Relaxed structures: I4/mmm In(101) on Pm-3m PrB6(111)

13 cells of In(101) on 4 of PrB6(111), with [2-1-2] along [10-1]; the film is strained by −1.9% and −2.5% in the plane and +3.7% along its normal. The learned potential PET-MAD placed the film on the substrate, for up to three pairs of terminations. DFT then relaxed up to 6 Å on each side of the interface, with the rest of the substrate held and the rest of the film rigid, and the same atoms of each slab alone.

The interface (B120In65Pr20), relaxed in r2SCAN+rVV10:
205
Lattice="11.6958 0 0 -5.8479 10.1288 0 0 0 38.4" pbc="T T F"
B 0.807 0.465 7.203
B 5.043 0.464 7.209
B 6.655 0.465 7.203
B 10.891 0.464 7.209
B 2.927 4.136 7.205
B 8.775 4.136 7.205
B -2.117 5.529 7.203
B 2.119 5.528 7.209
B 3.731 5.529 7.203
B 7.967 5.528 7.209
B 0.003 9.2 7.205
B 5.851 9.2 7.205
Pr -0.007 3.375 7.616
Pr 5.841 3.375 7.616
Pr -2.931 8.44 7.616
Pr 2.917 8.44 7.616
B 2.065 1.194 7.942
B 3.784 1.193 7.942
B 7.913 1.194 7.942
B 9.632 1.193 7.942
B 2.924 2.679 7.937
B 8.772 2.679 7.937
B -0.859 6.258 7.942
B 0.861 6.257 7.942
B 4.989 6.258 7.942
B 6.708 6.257 7.942
B 0 7.743 7.937
B 5.848 7.743 7.937
B 2.924 0.69 9.424
B 8.771 0.69 9.424
B 2.056 2.191 9.421
B 3.789 2.19 9.422
B 7.904 2.191 9.421
B 9.637 2.19 9.422
B 0 5.754 9.424
B 5.847 5.754 9.424
B -0.868 7.255 9.421
B 0.865 7.254 9.422
B 4.98 7.255 9.421
B 6.713 7.254 9.422
Pr -2.922 5.059 9.979
Pr 2.926 5.059 9.979
Pr -5.846 10.124 9.979
Pr 0.002 10.124 9.979
B -0.88 2.871 10.399
B 0.877 2.871 10.397
B 4.968 2.871 10.399
B 6.725 2.871 10.397
B -0.003 4.393 10.4
B 5.845 4.393 10.4
B -3.804 7.936 10.399
B -2.047 7.936 10.397
B 2.044 7.936 10.399
B 3.801 7.936 10.397
B -2.927 9.458 10.4
B 2.921 9.458 10.4
B 0.001 2.368 11.84
B 5.848 2.368 11.84
B -0.875 3.882 11.84
B 0.873 3.881 11.84
B 4.973 3.882 11.84
B 6.721 3.881 11.84
B -2.923 7.433 11.84
B 2.925 7.433 11.84
B -3.799 8.946 11.84
B -2.051 8.946 11.84
B 2.049 8.946 11.84
B 3.797 8.946 11.84
Pr 2.924 1.688 12.353
Pr 8.772 1.688 12.353
Pr 0 6.753 12.353
Pr 5.848 6.753 12.353
B -0.002 1.017 12.811
B 5.85 1.017 12.809
B -2.046 4.557 12.808
B 2.046 4.556 12.81
B 3.799 4.554 12.81
B 7.894 4.555 12.81
B -2.92 6.077 12.805
B 2.926 6.076 12.808
B -4.975 9.624 12.806
B -0.876 9.625 12.806
B 0.879 9.625 12.809
B 4.967 9.623 12.809
B 0.878 0.501 14.239
B 4.968 0.511 14.237
B 6.728 0.511 14.243
B 10.813 0.512 14.24
B 2.918 4.047 14.246
B 8.773 4.051 14.245
B -2.044 5.572 14.239
B 2.046 5.577 14.238
B 3.804 5.566 14.242
B 7.898 5.575 14.232
B -0.003 9.12 14.24
B 5.842 9.115 14.239
Pr 0.01 3.385 14.787
Pr 5.844 3.366 14.788
Pr -2.924 8.441 14.755
Pr 2.933 8.433 14.785
B 2.048 1.161 15.211
B 3.794 1.169 15.214
B 7.894 1.188 15.223
B 9.648 1.186 15.225
B 2.91 2.692 15.215
B 8.77 2.707 15.228
B 4.983 6.237 15.2
B -0.88 6.255 15.21
B 0.879 6.264 15.2
B 6.736 6.252 15.2
B -0.014 7.774 15.208
B 5.854 7.762 15.204
B 0.014 5.746 16.648
B 5.866 5.727 16.644
B 4.979 7.243 16.65
B 0.884 7.271 16.648
B 2.922 0.664 16.676
B 8.783 0.678 16.681
B 2.034 2.175 16.658
B 3.79 2.184 16.661
B 7.891 2.188 16.688
B 9.645 2.203 16.685
B -0.871 7.261 16.674
B 6.733 7.252 16.66
Pr 5.859 0.014 17.011
Pr 11.645 0.001 17.018
Pr -2.915 5.058 17.019
Pr 2.928 5.064 17.088
B 0.831 2.889 17.541
B 5.841 4.329 17.521
B 0.039 4.359 17.541
B 3.765 7.921 17.544
B -3.756 7.955 17.541
B 2.099 7.962 17.527
B 2.968 9.399 17.547
B -0.85 2.936 17.558
B 4.974 2.915 17.551
B 6.654 2.853 17.571
B -2.093 7.938 17.567
B -2.921 9.402 17.578
In 4.937 7.4 19.736
In 0.625 2.049 19.824
In 3.755 2.435 19.792
In 6.568 4.722 19.831
In 0.101 5.547 19.769
In 1.413 8.438 19.843
In 9.704 0.218 19.988
In 6.863 1.598 19.979
In 9.493 3.349 20.021
In -2.758 6.665 20.035
In -4.459 9.266 19.952
In -1.458 9.485 19.972
In 3.035 5.298 20.46
In 5.732 4.03 22.688
In 3.552 1.693 22.822
In 0.359 2.569 22.797
In -0.572 5.681 22.797
In 1.751 7.973 22.832
In 6.707 0.965 22.949
In 7.926 6.432 22.9
In 4.844 7.222 22.858
In -1.379 8.748 22.927
In 9.895 0.208 22.973
In 8.896 3.346 22.987
In -4.536 9.579 22.977
In 2.555 4.803 23.184
In 5.036 0.625 25.647
In 1.887 1.404 25.647
In -1.261 2.184 25.647
In 7.285 2.963 25.647
In 4.137 3.742 25.647
In 0.988 4.521 25.647
In -2.161 5.3 25.647
In 6.386 6.079 25.647
In 3.237 6.859 25.647
In 0.088 7.638 25.647
In -3.061 8.417 25.647
In 5.486 9.196 25.647
In 2.337 9.975 25.647
In 3.262 0.11 28.4
In 0.114 0.889 28.4
In 8.66 1.668 28.4
In 5.512 2.447 28.4
In 2.363 3.226 28.4
In -0.786 4.006 28.4
In 7.761 4.785 28.4
In 4.612 5.564 28.4
In 1.463 6.343 28.4
In -1.686 7.122 28.4
In 6.861 7.901 28.4
In 3.712 8.681 28.4
In 0.563 9.46 28.4
In 10.022 0.379 31.17
In 6.873 1.158 31.17
In 3.724 1.937 31.17
In 0.575 2.716 31.17
In 9.122 3.496 31.17
In 5.973 4.275 31.17
In 2.824 5.054 31.17
In -0.325 5.833 31.17
In -3.473 6.612 31.17
In 5.073 7.391 31.17
In 1.925 8.17 31.17
In -1.224 8.949 31.17
In -4.373 9.729 31.17

The strained slab of I4/mmm In(101) alone (In65), relaxed in r2SCAN+rVV10:
65
Lattice="11.6958 0 0 -5.8479 10.1288 0 0 0 25.6" pbc="T T F"
In -0.116 0.719 7.294
In 8.435 1.503 7.3
In 5.284 2.285 7.301
In 2.131 3.062 7.297
In -1.014 3.839 7.297
In 7.537 4.618 7.298
In 4.382 5.396 7.296
In 1.234 6.18 7.3
In -1.909 6.96 7.294
In 6.635 7.731 7.295
In 3.484 8.514 7.3
In 0.337 9.3 7.296
In -2.814 10.075 7.297
In 9.726 0.257 10.075
In 6.577 1.037 10.076
In 3.426 1.817 10.075
In 0.278 2.594 10.074
In 8.826 3.374 10.076
In 5.677 4.154 10.075
In 2.527 4.933 10.075
In -0.621 5.712 10.074
In 7.927 6.491 10.074
In 4.777 7.269 10.075
In 1.627 8.05 10.074
In -1.519 8.829 10.073
In -4.67 9.606 10.073
In 4.83 0.496 12.794
In 1.681 1.275 12.794
In 10.228 2.054 12.794
In 7.079 2.833 12.794
In 3.93 3.612 12.794
In 0.781 4.392 12.794
In -2.368 5.171 12.794
In 6.179 5.95 12.794
In 3.03 6.729 12.794
In -0.119 7.508 12.794
In -3.267 8.287 12.794
In 5.279 9.066 12.794
In 2.131 9.846 12.794
In -0.093 0.76 15.548
In 8.454 1.539 15.548
In 5.305 2.318 15.548
In 2.156 3.097 15.548
In -0.993 3.876 15.548
In 7.554 4.655 15.548
In 4.405 5.434 15.548
In 1.256 6.214 15.548
In -1.892 6.993 15.548
In 6.654 7.772 15.548
In 3.506 8.551 15.548
In 0.357 9.33 15.548
In -2.792 10.109 15.548
In 9.815 0.25 18.317
In 6.666 1.029 18.317
In 3.517 1.808 18.317
In 0.368 2.587 18.317
In 8.915 3.366 18.317
In 5.766 4.145 18.317
In 2.618 4.924 18.317
In -0.531 5.704 18.317
In -3.68 6.483 18.317
In 4.867 7.262 18.317
In 1.718 8.041 18.317
In -1.431 8.82 18.317
In -4.58 9.599 18.317
